Relaxed structures: P4mm PbTiO3(100) on F-43m NbFeSb(110)

3 cells of PbTiO3(100) on 2 of NbFeSb(110), with [001] along [1-10]; the film is strained by +1.1% and +1.1% in the plane and −0.6% along its normal. The learned potential PET-MAD placed the film on the substrate, for up to three pairs of terminations. DFT then relaxed up to 6 Å on each side of the interface, with the rest of the substrate held and the rest of the film rigid, and the same atoms of each slab alone.

The interface (22 Fe, 22 Nb, 45 O, 15 Pb, 22 Sb and 15 Ti atoms), relaxed in r2SCAN+rVV10:
141
Lattice="4.1792 0 0 0 11.8205 0 0 0 53.76" pbc="T T F"
Sb 4.176 3.039 6.556
Sb 4.176 8.949 6.556
Nb 4.178 0.054 6.848
Nb 4.178 5.965 6.848
Fe 2.092 1.48 6.91
Fe 2.092 7.39 6.91
Nb 2.09 2.962 8.751
Fe 0 4.489 8.817
Nb 2.09 8.872 8.751
Fe 0 10.399 8.817
Sb 2.09 0.003 8.886
Sb 2.09 5.913 8.886
Nb 0.001 0.015 10.946
Sb 4.178 2.97 10.888
Nb 0.001 5.925 10.946
Sb 4.178 8.88 10.888
Fe 2.089 1.488 10.954
Fe 2.089 7.399 10.954
Sb 2.09 0 13.009
Nb 2.09 2.955 13.009
Fe 0 4.433 13.009
Sb 2.09 5.91 13.009
Nb 2.09 8.865 13.009
Fe 0 10.343 13.009
Nb 0 0 15.099
Fe 2.09 1.478 15.099
Sb 0 2.955 15.099
Nb 0 5.91 15.099
Fe 2.09 7.388 15.099
Sb 0 8.865 15.099
Sb 2.09 0 17.189
Nb 2.09 2.955 17.189
Fe 0 4.433 17.189
Sb 2.09 5.91 17.189
Nb 2.09 8.865 17.189
Fe 0 10.343 17.189
Nb 0 0 19.278
Fe 2.09 1.478 19.278
Sb 0 2.955 19.278
Nb 0 5.91 19.278
Fe 2.09 7.388 19.278
Sb 0 8.865 19.278
Sb 2.09 0 21.368
Nb 2.09 2.955 21.368
Fe 0 4.433 21.368
Sb 2.09 5.91 21.368
Nb 2.09 8.865 21.368
Fe 0 10.343 21.368
Sb 4.165 2.946 23.428
Sb 0.003 8.86 23.447
Fe 2.079 1.477 23.485
Nb 0.004 5.912 23.463
Fe 2.092 7.383 23.47
Nb 4.176 11.814 23.479
Nb 2.057 2.969 25.483
Fe 0.004 4.437 25.496
Nb 2.095 8.829 25.527
Fe 4.177 10.337 25.515
Sb 2.098 5.9 25.579
Sb 2.088 11.801 25.59
Sb 4.088 2.939 27.5
Sb 0.028 8.888 27.622
Nb 0.018 0.005 27.719
Fe 2.083 7.234 27.696
Fe 2.052 1.406 27.79
Nb 0.019 5.839 27.823
O 2.717 6.199 29.29
O 2.187 2.191 29.705
O 0.614 4.723 29.699
O 0.143 0.017 29.777
Ti 2.316 4.188 29.849
Ti 2.074 0.226 29.933
Ti 2.114 8.214 29.922
O 2.265 10.086 30.13
O 0.318 8.119 30.32
O 2.531 4.187 31.679
Pb 4.151 10.069 31.683
O 2.399 0.416 31.843
Pb 4.09 2.178 31.926
Pb 0.085 6.292 31.851
O 2.429 7.849 31.877
Ti 2.131 0.234 33.745
O 0.356 0.297 33.748
O 2.515 2.23 33.744
O 0.394 4.102 33.708
O 0.357 8.082 33.745
Ti 2.146 8.142 33.74
O 2.409 10.081 33.711
Ti 2.168 4.212 33.764
O 2.449 6.085 33.819
O 2.49 0.191 35.68
Pb 4.066 2.288 35.677
O 2.49 4.131 35.68
Pb 4.066 6.228 35.677
O 2.49 8.071 35.68
Pb 4.066 10.168 35.677
O 0.373 0.17 37.616
Ti 2.139 0.29 37.613
O 2.466 2.176 37.614
O 0.373 4.11 37.616
Ti 2.139 4.23 37.613
O 2.466 6.116 37.614
O 0.373 8.05 37.616
Ti 2.139 8.171 37.613
O 2.466 10.056 37.614
Pb 4.066 2.288 39.548
Pb 4.066 6.228 39.548
Pb 4.066 10.168 39.548
O 2.49 0.191 39.551
O 2.49 4.131 39.551
O 2.49 8.071 39.551
O 0.373 0.17 41.487
Ti 2.139 0.29 41.484
O 2.466 2.176 41.486
O 0.373 4.11 41.487
Ti 2.139 4.23 41.484
O 2.466 6.116 41.486
O 0.373 8.05 41.487
Ti 2.139 8.171 41.484
O 2.466 10.056 41.486
O 2.5 0.201 43.403
Pb 4.048 2.249 43.377
O 2.5 4.142 43.403
Pb 4.048 6.189 43.377
O 2.5 8.082 43.403
Pb 4.048 10.129 43.377
O 0.358 0.2 45.384
Ti 2.128 0.228 45.391
O 2.498 2.187 45.357
O 0.358 4.14 45.384
Ti 2.128 4.168 45.391
O 2.498 6.127 45.357
O 0.358 8.081 45.384
Ti 2.128 8.109 45.391
O 2.498 10.067 45.357
O 2.525 0.22 47.226
Pb 3.886 2.22 47.206
O 2.525 4.16 47.226
Pb 3.886 6.16 47.206
O 2.525 8.101 47.226
Pb 3.886 10.1 47.206

The strained slab of P4mm PbTiO3(100) alone (45 O, 15 Pb and 15 Ti atoms), relaxed in r2SCAN+rVV10:
75
Lattice="4.1792 0 0 0 11.8205 0 0 0 30.72" pbc="T T F"
O 2.412 2.181 6.677
O 2.412 6.121 6.677
O 2.412 10.062 6.676
O 0.364 0.22 6.769
Ti 2.123 0.245 6.841
O 0.364 4.159 6.77
Ti 2.123 4.185 6.841
O 0.364 8.098 6.769
Ti 2.123 8.126 6.841
Pb 4.104 2.219 8.487
Pb 4.105 6.159 8.487
Pb 4.104 10.099 8.487
O 2.423 0.213 8.636
O 2.423 4.153 8.636
O 2.423 8.092 8.636
O 0.341 0.222 10.581
Ti 2.101 0.271 10.61
O 2.426 2.186 10.579
O 0.341 4.161 10.581
Ti 2.101 4.212 10.61
O 2.426 6.126 10.579
O 0.341 8.101 10.581
Ti 2.101 8.152 10.61
O 2.426 10.066 10.579
O 2.454 0.189 12.508
Pb 4.03 2.286 12.505
O 2.454 4.129 12.508
Pb 4.03 6.227 12.505
O 2.454 8.069 12.508
Pb 4.03 10.167 12.505
O 0.337 0.169 14.444
Ti 2.103 0.289 14.441
O 2.43 2.174 14.442
O 0.337 4.109 14.444
Ti 2.103 4.229 14.441
O 2.43 6.114 14.442
O 0.337 8.049 14.444
Ti 2.103 8.169 14.441
O 2.43 10.055 14.442
O 2.454 0.189 16.379
Pb 4.03 2.286 16.376
O 2.454 4.129 16.379
Pb 4.03 6.227 16.376
O 2.454 8.069 16.379
Pb 4.03 10.167 16.376
O 0.337 0.169 18.315
Ti 2.103 0.289 18.312
O 2.43 2.174 18.314
O 0.337 4.109 18.315
Ti 2.103 4.229 18.312
O 2.43 6.114 18.314
O 0.337 8.049 18.315
Ti 2.103 8.169 18.312
O 2.43 10.055 18.314
O 2.464 0.2 20.231
Pb 4.012 2.247 20.205
O 2.464 4.14 20.231
Pb 4.012 6.187 20.205
O 2.464 8.08 20.231
Pb 4.012 10.127 20.205
O 0.322 0.199 22.212
Ti 2.092 0.227 22.219
O 2.462 2.186 22.185
O 0.322 4.139 22.212
Ti 2.092 4.167 22.219
O 2.462 6.126 22.185
O 0.322 8.079 22.212
Ti 2.092 8.107 22.219
O 2.462 10.066 22.185
Pb 3.85 2.218 24.034
Pb 3.85 6.158 24.034
Pb 3.85 10.099 24.034
O 2.489 0.219 24.054
O 2.489 4.159 24.054
O 2.489 8.099 24.054

The interface (22 Fe, 22 Nb, 45 O, 15 Pb, 22 Sb and 15 Ti atoms), relaxed in r2SCAN+rVV10:
141
Lattice="4.1792 0 0 0 11.8205 0 0 0 56" pbc="T T F"
Sb 4.176 3.039 7.509
Sb 4.176 8.949 7.509
Nb 4.178 0.054 7.801
Nb 4.178 5.965 7.801
Fe 2.092 1.48 7.862
Fe 2.092 7.39 7.862
Nb 2.09 2.962 9.703
Nb 2.09 8.872 9.703
Sb 2.09 0.003 9.839
Fe 0 4.489 9.769
Sb 2.09 5.913 9.839
Fe 0 10.399 9.769
Sb 4.178 2.97 11.84
Sb 4.178 8.88 11.84
Nb 0.001 0.015 11.899
Fe 2.089 1.488 11.907
Nb 0.001 5.925 11.899
Fe 2.089 7.399 11.907
Sb 2.09 0 13.962
Nb 2.09 2.955 13.962
Fe 0 4.433 13.962
Sb 2.09 5.91 13.962
Nb 2.09 8.865 13.962
Fe 0 10.343 13.962
Nb 0 0 16.052
Fe 2.09 1.478 16.052
Sb 0 2.955 16.052
Nb 0 5.91 16.052
Fe 2.09 7.388 16.052
Sb 0 8.865 16.052
Sb 2.09 0 18.141
Nb 2.09 2.955 18.141
Fe 0 4.433 18.141
Sb 2.09 5.91 18.141
Nb 2.09 8.865 18.141
Fe 0 10.343 18.141
Nb 0 0 20.231
Fe 2.09 1.478 20.231
Sb 0 2.955 20.231
Nb 0 5.91 20.231
Fe 2.09 7.388 20.231
Sb 0 8.865 20.231
Sb 2.09 0 22.32
Nb 2.09 2.955 22.32
Fe 0 4.433 22.32
Sb 2.09 5.91 22.32
Nb 2.09 8.865 22.32
Fe 0 10.343 22.32
Fe 2.092 1.46 24.419
Sb 0.004 2.947 24.384
Nb 0.001 5.919 24.407
Fe 2.088 7.405 24.41
Sb 4.177 8.876 24.406
Nb 0.001 11.812 24.44
Nb 2.098 2.967 26.447
Fe 0.004 4.465 26.438
Sb 2.093 5.898 26.506
Nb 2.084 8.877 26.479
Fe 4.178 10.337 26.55
Sb 2.09 11.798 26.562
Fe 2.1 1.573 28.47
Sb 0.012 3.073 28.496
Fe 2.099 7.339 28.51
Sb 4.166 8.759 28.497
Nb 0.012 5.886 28.744
Nb 0.008 0.319 28.861
O 0.101 0.358 30.788
O 0.073 5.317 30.823
Pb 2.008 6.838 31.032
Pb 2.083 2.687 31.138
Pb 1.924 10.429 31.128
O 0.206 8.826 31.262
O 0.152 2.793 32.548
O 2.273 0.815 32.756
O 2.274 4.702 32.78
Ti 4.065 4.876 32.771
Ti 4.087 0.773 32.919
Ti 4.056 8.701 33.025
O 2.249 8.86 33.115
O 0.21 10.746 33.083
O 0.091 6.762 33.162
O 0.17 0.984 34.792
O 0.198 4.677 34.795
Pb 1.788 2.925 34.865
Pb 1.81 6.797 34.868
Pb 1.842 10.688 34.9
O 0.294 8.762 34.952
O 2.289 0.816 36.789
Ti 4.055 0.937 36.786
O 0.203 2.822 36.787
O 2.289 4.757 36.789
Ti 4.055 4.877 36.786
O 0.203 6.762 36.787
O 2.289 8.697 36.789
Ti 4.055 8.817 36.786
O 0.203 10.703 36.787
O 0.227 0.837 38.724
Pb 1.803 2.934 38.721
O 0.227 4.777 38.724
Pb 1.803 6.875 38.721
O 0.227 8.717 38.724
Pb 1.803 10.815 38.721
O 2.289 0.816 40.661
Ti 4.055 0.937 40.658
O 0.203 2.822 40.659
O 2.289 4.757 40.661
Ti 4.055 4.877 40.658
O 0.203 6.762 40.659
O 2.289 8.697 40.661
Ti 4.055 8.817 40.658
O 0.203 10.703 40.659
O 0.227 0.837 42.596
Pb 1.803 2.934 42.593
O 0.227 4.777 42.596
Pb 1.803 6.875 42.593
O 0.227 8.717 42.596
Pb 1.803 10.815 42.593
O 2.295 0.866 44.517
Ti 4.053 0.926 44.494
O 0.203 2.83 44.516
O 2.295 4.807 44.517
Ti 4.053 4.866 44.494
O 0.203 6.77 44.516
O 2.295 8.747 44.517
Ti 4.053 8.807 44.494
O 0.203 10.71 44.516
O 0.193 0.855 46.462
O 0.193 4.795 46.462
O 0.193 8.735 46.462
Pb 1.876 2.881 46.615
Pb 1.876 6.821 46.615
Pb 1.876 10.761 46.615
O 2.306 0.865 48.336
Ti 4.068 0.908 48.259
O 2.306 4.805 48.336
Ti 4.068 4.848 48.259
O 2.306 8.746 48.336
Ti 4.068 8.789 48.259
O 0.171 2.824 48.436
O 0.171 6.764 48.436
O 0.171 10.704 48.436

The strained slab of P4mm PbTiO3(100) alone (45 O, 15 Pb and 15 Ti atoms), relaxed in r2SCAN+rVV10:
75
Lattice="4.1792 0 0 0 11.8205 0 0 0 30.72" pbc="T T F"
O 0.248 0.959 6.668
Pb 1.618 2.957 6.691
O 0.248 4.899 6.668
Pb 1.618 6.898 6.691
O 0.248 8.84 6.668
Pb 1.618 10.839 6.691
O 2.265 0.944 8.508
Ti 4.044 0.973 8.502
O 0.23 2.93 8.539
O 2.265 4.884 8.508
Ti 4.044 4.913 8.501
O 0.229 6.87 8.539
O 2.265 8.824 8.508
Ti 4.044 8.853 8.501
O 0.23 10.81 8.539
O 0.233 0.945 10.486
Pb 1.786 2.989 10.513
O 0.234 4.884 10.487
Pb 1.786 6.928 10.513
O 0.234 8.825 10.486
Pb 1.786 10.869 10.513
O 2.288 0.91 12.407
Ti 4.054 1.03 12.405
O 0.203 2.916 12.405
O 2.288 4.85 12.407
Ti 4.054 4.971 12.405
O 0.203 6.856 12.405
O 2.288 8.79 12.407
Ti 4.054 8.911 12.405
O 0.203 10.796 12.405
O 0.226 0.931 14.343
Pb 1.802 3.028 14.339
O 0.226 4.871 14.343
Pb 1.802 6.968 14.339
O 0.226 8.811 14.343
Pb 1.802 10.909 14.339
O 2.288 0.91 16.279
Ti 4.054 1.03 16.276
O 0.203 2.916 16.277
O 2.288 4.85 16.279
Ti 4.054 4.971 16.276
O 0.203 6.856 16.277
O 2.288 8.79 16.279
Ti 4.054 8.911 16.276
O 0.203 10.796 16.277
O 0.226 0.931 18.214
Pb 1.802 3.028 18.211
O 0.226 4.871 18.214
Pb 1.802 6.968 18.211
O 0.226 8.811 18.214
Pb 1.802 10.909 18.211
O 2.294 0.96 20.135
Ti 4.053 1.02 20.112
O 0.202 2.924 20.134
O 2.294 4.9 20.135
Ti 4.053 4.96 20.112
O 0.202 6.864 20.134
O 2.294 8.84 20.135
Ti 4.053 8.9 20.112
O 0.202 10.804 20.134
O 0.193 0.949 22.08
O 0.193 4.889 22.08
O 0.193 8.829 22.08
Pb 1.875 2.975 22.233
Pb 1.875 6.915 22.233
Pb 1.875 10.855 22.233
Ti 4.067 1.002 23.877
Ti 4.067 4.942 23.877
Ti 4.067 8.882 23.877
O 2.306 0.959 23.955
O 2.306 4.899 23.955
O 2.306 8.839 23.955
O 0.17 2.917 24.054
O 0.17 6.857 24.054
O 0.17 10.798 24.054
